Relaxed structures: Ba9Ga4

Films of Ba9Ga4 were cut with (001), (110) or (101) faces. Each has the bulk's composition, and bare surfaces. The in-plane lattice was held at the bulk's, and all atoms relaxed.

Ba9Ga4 (I4/m), relaxed in PBEsol:
{"group": "I4/m", "cell": {"a": 13.328, "c": 5.629}, "sites": [["Ba", "2a", 0, 0, 0], ["Ba", "8h", 0.1138, 0.3695, 0], ["Ba", "8h", 0.1141, 0.1861, 0.5], ["Ga", "8h", 0.1002, 0.7614, 0]]}

The (001) surface of Ba9Ga4 (I4/m), 8.4 Å film, relaxed in r2SCAN:
39
Lattice="13.6673 0 0 0 13.6673 0 0 0 18.6281" pbc="T T F"
Ba 6.834 6.834 5.75
Ba 5.557 2.299 6.102
Ba 11.369 5.557 6.102
Ba 2.299 8.11 6.102
Ba 8.11 11.369 6.102
Ba 10.937 1.549 6.41
Ba 1.549 2.73 6.41
Ba 12.119 10.937 6.41
Ba 2.73 12.119 6.41
Ga 8.442 3.705 6.803
Ga 3.705 5.226 6.803
Ga 9.962 8.442 6.803
Ga 5.226 9.962 6.803
Ba 0 0 9.314
Ba 8.634 1.356 9.314
Ga 3.295 1.631 9.314
Ga 12.036 3.295 9.314
Ba 5.655 4.273 9.314
Ba 1.356 5.033 9.314
Ba 9.395 5.655 9.314
Ba 4.273 8.012 9.314
Ba 12.312 8.634 9.314
Ba 8.012 9.395 9.314
Ga 1.631 10.372 9.314
Ga 10.372 12.036 9.314
Ba 5.033 12.312 9.314
Ga 8.442 3.705 11.825
Ga 3.705 5.226 11.825
Ga 9.962 8.442 11.825
Ga 5.226 9.962 11.825
Ba 10.937 1.549 12.218
Ba 1.549 2.73 12.218
Ba 12.119 10.937 12.218
Ba 2.73 12.119 12.218
Ba 5.557 2.299 12.526
Ba 11.369 5.557 12.526
Ba 2.299 8.11 12.526
Ba 8.11 11.369 12.526
Ba 6.834 6.834 12.878

The (001) surface of Ba9Ga4 (I4/m), 8.4 Å film, relaxed in PBEsol:
39
Lattice="13.3276 0 0 0 13.3276 0 0 0 18.6281" pbc="T T F"
Ba 6.664 6.664 5.854
Ba 5.438 2.13 6.35
Ba 11.197 5.438 6.35
Ba 2.13 7.89 6.35
Ba 7.89 11.197 6.35
Ba 10.721 1.498 6.358
Ba 1.498 2.607 6.358
Ba 11.829 10.721 6.358
Ba 2.607 11.829 6.358
Ga 8.341 3.63 6.936
Ga 3.63 4.986 6.936
Ga 9.697 8.341 6.936
Ga 4.986 9.697 6.936
Ba 0 0 9.314
Ba 8.518 1.185 9.314
Ga 3.198 1.878 9.314
Ga 11.449 3.198 9.314
Ba 5.708 4.21 9.314
Ba 1.185 4.809 9.314
Ba 9.118 5.708 9.314
Ba 4.21 7.619 9.314
Ba 12.143 8.518 9.314
Ba 7.619 9.118 9.314
Ga 1.878 10.13 9.314
Ga 10.13 11.449 9.314
Ba 4.809 12.143 9.314
Ga 8.341 3.63 11.692
Ga 3.63 4.986 11.692
Ga 9.697 8.341 11.692
Ga 4.986 9.697 11.692
Ba 10.721 1.498 12.27
Ba 5.438 2.13 12.278
Ba 1.498 2.607 12.27
Ba 11.197 5.438 12.278
Ba 2.13 7.89 12.278
Ba 11.829 10.721 12.27
Ba 7.89 11.197 12.278
Ba 2.607 11.829 12.27
Ba 6.664 6.664 12.774

The (110) surface of Ba9Ga4 (I4/m), 9.4 Å film, relaxed in r2SCAN:
13
Lattice="5.7598 0 0 -2.8799 9.6642 0 0 0 22.1105" pbc="T T F"
Ba 2.88 0.82 5.851
Ba 0 4.7 7.313
Ga 0 8.066 8.23
Ba 0 0.653 8.483
Ga 2.88 2.872 8.645
Ba 2.88 6.262 10.048
Ba 2.88 0 11.055
Ba 0 3.402 12.063
Ga 0 6.792 13.466
Ba 2.88 9.011 13.627
Ga 2.88 1.598 13.88
Ba 2.88 4.964 14.798
Ba 0 8.844 16.26

The (110) surface of Ba9Ga4 (I4/m), 9.4 Å film, relaxed in PBEsol:
13
Lattice="5.6293 0 0 -2.8146 9.424 0 0 0 22.1105" pbc="T T F"
Ba 2.815 1.081 5.912
Ba 0 4.681 7.44
Ga 0 8.035 8.17
Ba 0 0.656 8.502
Ga 2.815 2.833 8.837
Ba 2.815 6.142 10.187
Ba 2.815 0 11.055
Ba 0 3.282 11.923
Ga 0 6.591 13.273
Ba 2.815 8.768 13.608
Ga 2.815 1.389 13.941
Ba 2.815 4.743 14.67
Ba 0 8.343 16.199

The (101) surface of Ba9Ga4 (I4/m), 10.4 Å film, relaxed in r2SCAN:
26
Lattice="10.0842 0.0014 0 -0.8239 10.0505 0 0 0 22.1859" pbc="T T F"
Ba 6.437 5.15 6.536
Ba 1.679 2.585 6.698
Ba 9.379 7.865 6.881
Ba 3.617 9.575 7.582
Ba 7.974 1.302 8.038
Ga 9.478 4.614 8.134
Ga 4.68 2.87 8.161
Ga 6.396 7.907 8.787
Ba 2.947 5.718 8.866
Ga 0.632 10.034 9.259
Ba 6.748 4.738 10.436
Ba -0.483 7.077 10.445
Ba 0.874 3.051 10.982
Ba 4.258 1.512 11.204
Ba 4.792 7.536 11.741
Ba 7.646 9.876 11.75
Ga 3.677 4.58 12.927
Ba 1.362 8.895 13.319
Ga 7.997 6.708 13.399
Ga 0.453 1.692 14.025
Ba 7.243 3.262 14.147
Ga 4.915 10 14.052
Ba 0.692 5.039 14.604
Ba 5.014 6.75 15.305
Ba 3.454 1.978 15.488
Ba 7.956 9.465 15.65

The (101) surface of Ba9Ga4 (I4/m), 10.4 Å film, relaxed in PBEsol:
26
Lattice="9.8354 -0.0003 0 -0.8052 9.8023 0 0 0 22.1859" pbc="T T F"
Ba 6.187 5.066 6.617
Ba 1.607 2.52 6.774
Ba 9.175 7.699 6.937
Ba 3.495 9.339 7.717
Ba 7.746 1.272 8.092
Ga 9.169 4.507 8.164
Ga 4.488 2.817 8.313
Ga 6.276 7.698 8.835
Ba 2.839 5.644 8.959
Ga 1.371 0 9.344
Ba 6.544 4.581 10.482
Ba -0.503 6.891 10.455
Ba 0.927 3.027 10.9
Ba 4.079 1.423 11.286
Ba 4.703 7.36 11.731
Ba 7.492 9.67 11.704
Ga 3.634 4.45 12.842
Ba 1.361 8.608 13.227
Ga 7.76 6.554 13.351
Ga 0.518 1.632 13.873
Ga 4.866 9.745 14.022
Ba 7.094 3.177 14.094
Ba 0.705 4.912 14.469
Ba 4.861 6.552 15.249
Ba 3.398 1.929 15.412
Ba 7.849 9.185 15.569
